Relaxed structures: F-43m AlP(110) on P-3m1 Mg3Sb2(0001)

6 cells of AlP(110) on 7 of Mg3Sb2(0001), with [1-10] along [1-100]; the film is strained by +2.2% and −2.6% in the plane and +0.8% along its normal. The learned potential PET-MAD placed the film on the substrate, for up to three pairs of terminations. DFT then relaxed up to 6 Å on each side of the interface, with the rest of the substrate held and the rest of the film rigid, and the same atoms of each slab alone.

The interface (60 Al, 84 Mg, 60 P and 56 Sb atoms), relaxed in r2SCAN+rVV10:
260
Lattice="0 7.8965 0 -15.9567 -3.9483 0 0 0 60.48" pbc="T T F"
Mg -13.679 -2.626 7.032
Mg -11.4 1.322 7.032
Mg -6.841 1.322 7.032
Mg -2.282 1.322 7.032
Mg -9.12 5.27 7.032
Mg -4.561 5.27 7.032
Mg -0.002 5.27 7.032
Sb -11.399 -1.31 7.744
Sb -6.84 -1.31 7.744
Sb -13.679 2.638 7.744
Sb -9.12 2.638 7.744
Sb -4.561 2.638 7.744
Sb -0.002 2.638 7.744
Sb -2.281 6.586 7.744
Mg -15.949 -3.945 9.48
Mg -13.669 0.003 9.48
Mg -9.11 0.003 9.48
Mg -4.551 0.003 9.48
Mg -11.39 3.952 9.48
Mg -6.831 3.952 9.48
Mg -2.272 3.952 9.48
Sb -13.676 -2.633 11.069
Sb -11.397 1.315 11.069
Sb -6.838 1.315 11.069
Sb -2.279 1.315 11.069
Sb -9.117 5.263 11.069
Sb -4.558 5.263 11.069
Sb 0.001 5.263 11.069
Mg -11.398 -1.316 12.075
Mg -6.839 -1.316 12.075
Mg -13.677 2.632 12.075
Mg -9.118 2.632 12.075
Mg -4.559 2.632 12.075
Mg 0 2.632 12.075
Mg -2.28 6.58 12.075
Mg -13.677 -2.632 13.992
Mg -11.398 1.316 13.992
Mg -6.839 1.316 13.992
Mg -2.28 1.316 13.992
Mg -9.118 5.264 13.992
Mg -4.559 5.264 13.992
Mg 0 5.264 13.992
Sb -11.398 -1.316 14.998
Sb -6.839 -1.316 14.998
Sb -13.677 2.632 14.998
Sb -9.118 2.632 14.998
Sb -4.559 2.632 14.998
Sb 0 2.632 14.998
Sb -2.28 6.58 14.998
Mg -13.677 0 16.635
Mg -9.118 0 16.635
Mg -4.559 0 16.635
Mg 0 0 16.635
Mg -11.398 3.948 16.635
Mg -6.839 3.948 16.635
Mg -2.28 3.948 16.635
Sb -13.677 -2.632 18.272
Sb -11.398 1.316 18.272
Sb -6.839 1.316 18.272
Sb -2.28 1.316 18.272
Sb -9.118 5.264 18.272
Sb -4.559 5.264 18.272
Sb 0 5.264 18.272
Mg -11.398 -1.316 19.278
Mg -6.839 -1.316 19.278
Mg -13.677 2.632 19.278
Mg -9.118 2.632 19.278
Mg -4.559 2.632 19.278
Mg 0 2.632 19.278
Mg -2.28 6.58 19.278
Mg -13.677 -2.632 21.195
Mg -11.398 1.316 21.195
Mg -6.839 1.316 21.195
Mg -2.28 1.316 21.195
Mg -9.118 5.264 21.195
Mg -4.559 5.264 21.195
Mg 0 5.264 21.195
Sb -11.398 -1.316 22.201
Sb -6.839 -1.316 22.201
Sb -13.677 2.632 22.201
Sb -9.118 2.632 22.201
Sb -4.559 2.632 22.201
Sb 0 2.632 22.201
Sb -2.28 6.58 22.201
Mg -13.677 0 23.838
Mg -9.118 0 23.838
Mg -4.559 0 23.838
Mg 0 0 23.838
Mg -11.398 3.948 23.838
Mg -6.839 3.948 23.838
Mg -2.28 3.948 23.838
Sb -13.677 -2.632 25.476
Sb -11.398 1.316 25.476
Sb -6.839 1.316 25.476
Sb -2.28 1.316 25.476
Sb -9.118 5.264 25.476
Sb -4.559 5.264 25.476
Sb 0 5.264 25.476
Mg -11.398 -1.316 26.481
Mg -6.839 -1.316 26.481
Mg -13.677 2.632 26.481
Mg -9.118 2.632 26.481
Mg -4.559 2.632 26.481
Mg 0 2.632 26.481
Mg -2.28 6.58 26.481
Mg -13.677 -2.632 28.398
Mg -11.398 1.316 28.398
Mg -6.839 1.316 28.398
Mg -2.28 1.316 28.398
Mg -9.118 5.264 28.398
Mg -4.559 5.264 28.398
Mg 0 5.264 28.398
Sb -4.571 2.638 29.297
Sb -0.008 2.654 29.264
Sb -11.425 -1.326 29.411
Sb -13.667 2.602 29.425
Sb -9.096 2.639 29.432
Sb -2.289 6.528 29.426
Sb -6.858 -1.321 29.563
Mg -2.335 3.874 30.755
Mg -13.913 -0.041 30.904
Mg -15.755 -3.882 31.029
Mg -9.303 -0.027 30.965
Mg -4.433 0.041 31.055
Mg -6.271 4.009 31.24
Mg -11.105 4.098 31.268
Sb -2.081 1.391 32.143
Sb -13.774 -2.503 32.54
Sb -10.66 1.601 32.924
Sb -5.962 1.583 32.89
Sb -15.549 1.519 33.002
Sb -4.497 5.398 33.134
Sb -9.38 5.452 33.167
Mg -11.776 -0.883 33.408
Mg -7.051 -0.94 33.433
Mg -2.137 6.878 33.45
Mg -0.077 2.756 33.464
Mg -13.166 2.901 33.658
Mg -8.307 2.915 33.82
Mg -3.488 2.873 33.983
P -1.518 3.289 35.725
Al -0.156 5.295 35.73
Al -10.704 -2.563 35.771
P -12.095 -0.639 35.844
Al -10.885 1.367 35.796
Al -5.744 1.362 35.778
P -12.084 3.387 35.843
Al -5.53 5.295 35.767
P -1.517 7.217 35.837
P -6.851 -0.673 35.891
P -6.912 3.379 35.874
Al -0.396 1.284 36.214
P -4.157 1.344 37.63
Al -13.408 -0.627 37.749
P -14.745 1.328 37.676
P -9.431 1.357 37.703
P -4.119 5.247 37.685
P -14.717 -2.611 37.816
Al -8.151 -0.639 37.804
Al -2.861 -0.648 37.756
Al -13.403 3.3 37.75
Al -8.137 3.34 37.832
Al -2.802 3.283 37.763
P -9.45 5.294 37.773
Al -10.805 -2.606 39.695
P -12.105 -0.623 39.711
P -6.766 -0.634 39.712
Al -10.768 1.341 39.667
Al -5.449 1.338 39.66
Al -0.164 1.329 39.728
P -12.105 3.304 39.714
P -6.761 3.308 39.732
P -1.458 3.313 39.694
Al -5.456 5.28 39.674
Al -0.13 5.292 39.658
P -1.485 7.255 39.685
P -14.764 -2.611 41.642
Al -13.446 -0.638 41.642
Al -8.127 -0.637 41.642
Al -2.808 -0.637 41.642
P -14.764 1.337 41.642
P -9.445 1.337 41.642
P -4.126 1.337 41.642
Al -13.446 3.311 41.642
Al -8.127 3.311 41.642
Al -2.808 3.311 41.642
P -9.445 5.285 41.642
P -4.126 5.285 41.642
Al -10.786 -2.612 43.588
P -12.104 -0.637 43.588
P -6.785 -0.637 43.588
Al -10.786 1.337 43.588
Al -5.467 1.337 43.588
Al -0.148 1.337 43.588
P -12.104 3.311 43.588
P -6.785 3.311 43.588
P -1.466 3.311 43.588
Al -5.467 5.285 43.588
Al -0.148 5.285 43.588
P -1.466 7.259 43.588
P -14.764 -2.611 45.534
Al -13.446 -0.638 45.534
Al -8.127 -0.637 45.534
Al -2.808 -0.637 45.534
P -14.764 1.337 45.534
P -9.445 1.337 45.534
P -4.126 1.337 45.534
Al -13.446 3.311 45.534
Al -8.127 3.311 45.534
Al -2.808 3.311 45.534
P -9.445 5.285 45.534
P -4.126 5.285 45.534
Al -10.786 -2.612 47.48
P -12.104 -0.637 47.481
P -6.785 -0.637 47.481
Al -10.786 1.337 47.48
Al -5.467 1.337 47.48
Al -0.148 1.337 47.48
P -12.104 3.311 47.481
P -6.785 3.311 47.481
P -1.466 3.311 47.481
Al -5.467 5.285 47.48
Al -0.148 5.285 47.48
P -1.466 7.259 47.481
P -14.789 -2.609 49.441
Al -13.463 -0.635 49.4
Al -8.144 -0.635 49.4
Al -2.825 -0.635 49.4
P -14.789 1.339 49.441
P -9.47 1.339 49.441
P -4.151 1.339 49.441
Al -13.463 3.313 49.4
Al -8.144 3.313 49.4
Al -2.825 3.313 49.4
P -9.47 5.287 49.441
P -4.151 5.287 49.441
Al -10.786 -2.612 51.443
P -12.107 -0.637 51.351
P -6.788 -0.637 51.351
Al -10.786 1.336 51.443
Al -5.468 1.336 51.443
Al -0.149 1.336 51.443
P -12.107 3.311 51.351
P -6.788 3.311 51.351
P -1.469 3.311 51.351
Al -5.468 5.284 51.443
Al -0.149 5.284 51.443
P -1.469 7.259 51.351
Al -13.85 -0.634 52.893
Al -8.531 -0.634 52.893
Al -3.212 -0.634 52.893
Al -13.85 3.314 52.893
Al -8.531 3.314 52.893
Al -3.212 3.314 52.893
P -14.921 -2.611 53.485
P -14.921 1.337 53.485
P -9.602 1.337 53.485
P -4.283 1.337 53.485
P -9.602 5.286 53.485
P -4.283 5.286 53.485

The strained slab of F-43m AlP(110) alone (60 Al and 60 P atoms), relaxed in r2SCAN+rVV10:
120
Lattice="0 7.8965 0 -15.9567 -3.9483 0 0 0 32" pbc="T T F"
P -12.262 -0.639 7.075
P -6.943 -0.639 7.076
P -12.263 3.309 7.075
P -6.943 3.309 7.075
P -1.624 3.309 7.076
P -1.625 7.257 7.076
Al -11.191 -2.611 7.669
Al -11.192 1.338 7.668
Al -5.872 1.337 7.668
Al -0.553 1.337 7.67
Al -5.873 5.286 7.668
Al -0.553 5.286 7.669
Al -13.447 -0.64 9.119
Al -8.129 -0.641 9.119
Al -2.811 -0.64 9.119
Al -13.448 3.308 9.118
Al -8.129 3.307 9.118
Al -2.81 3.307 9.118
P -14.767 -2.613 9.213
P -14.767 1.335 9.213
P -9.447 1.334 9.211
P -4.13 1.334 9.211
P -9.447 5.282 9.211
P -4.129 5.282 9.211
P -12.13 -0.638 11.122
P -6.812 -0.638 11.122
P -12.13 3.312 11.121
P -6.812 3.31 11.121
P -1.493 3.31 11.121
P -1.494 7.258 11.122
Al -10.803 -2.611 11.162
Al -10.804 1.337 11.162
Al -5.486 1.336 11.162
Al -0.167 1.336 11.163
Al -5.485 5.283 11.163
Al -0.167 5.285 11.163
P -14.766 -2.614 13.082
Al -13.448 -0.64 13.082
Al -8.129 -0.64 13.082
Al -2.81 -0.64 13.082
P -14.766 1.334 13.082
P -9.447 1.334 13.082
P -4.128 1.334 13.082
Al -13.448 3.308 13.082
Al -8.129 3.308 13.082
Al -2.81 3.308 13.082
P -9.447 5.282 13.082
P -4.128 5.282 13.082
Al -10.789 -2.614 15.028
P -12.107 -0.64 15.028
P -6.788 -0.64 15.028
Al -10.789 1.334 15.028
Al -5.47 1.334 15.028
Al -0.151 1.334 15.028
P -12.107 3.308 15.028
P -6.788 3.308 15.028
P -1.469 3.308 15.028
Al -5.47 5.282 15.028
Al -0.151 5.282 15.028
P -1.469 7.256 15.028
P -14.766 -2.614 16.974
Al -13.448 -0.64 16.974
Al -8.129 -0.64 16.974
Al -2.81 -0.64 16.974
P -14.766 1.334 16.974
P -9.447 1.334 16.974
P -4.128 1.334 16.974
Al -13.448 3.308 16.974
Al -8.129 3.308 16.974
Al -2.81 3.308 16.974
P -9.447 5.282 16.974
P -4.128 5.282 16.974
Al -10.789 -2.614 18.921
P -12.107 -0.64 18.921
P -6.788 -0.64 18.921
Al -10.789 1.334 18.921
Al -5.47 1.334 18.921
Al -0.151 1.334 18.921
P -12.107 3.308 18.921
P -6.788 3.308 18.921
P -1.469 3.308 18.921
Al -5.47 5.282 18.921
Al -0.151 5.282 18.921
P -1.469 7.256 18.921
Al -13.465 -0.638 20.84
Al -8.147 -0.638 20.84
Al -2.828 -0.638 20.84
Al -13.465 3.311 20.84
Al -8.147 3.31 20.84
Al -2.828 3.311 20.84
P -14.792 -2.612 20.881
P -14.792 1.336 20.881
P -9.473 1.336 20.881
P -4.154 1.336 20.881
P -9.473 5.285 20.881
P -4.154 5.284 20.881
P -12.11 -0.64 22.791
P -6.791 -0.64 22.791
P -12.11 3.308 22.791
P -6.791 3.308 22.791
P -1.472 3.308 22.791
P -1.472 7.256 22.791
Al -10.789 -2.615 22.884
Al -10.789 1.333 22.884
Al -5.47 1.334 22.884
Al -0.151 1.334 22.884
Al -5.47 5.282 22.884
Al -0.151 5.282 22.884
Al -13.852 -0.637 24.333
Al -8.533 -0.637 24.333
Al -3.214 -0.637 24.333
Al -13.852 3.311 24.333
Al -8.533 3.311 24.333
Al -3.214 3.311 24.333
P -14.923 -2.614 24.925
P -14.923 1.335 24.925
P -9.604 1.335 24.925
P -4.285 1.335 24.925
P -9.604 5.283 24.925
P -4.285 5.283 24.925
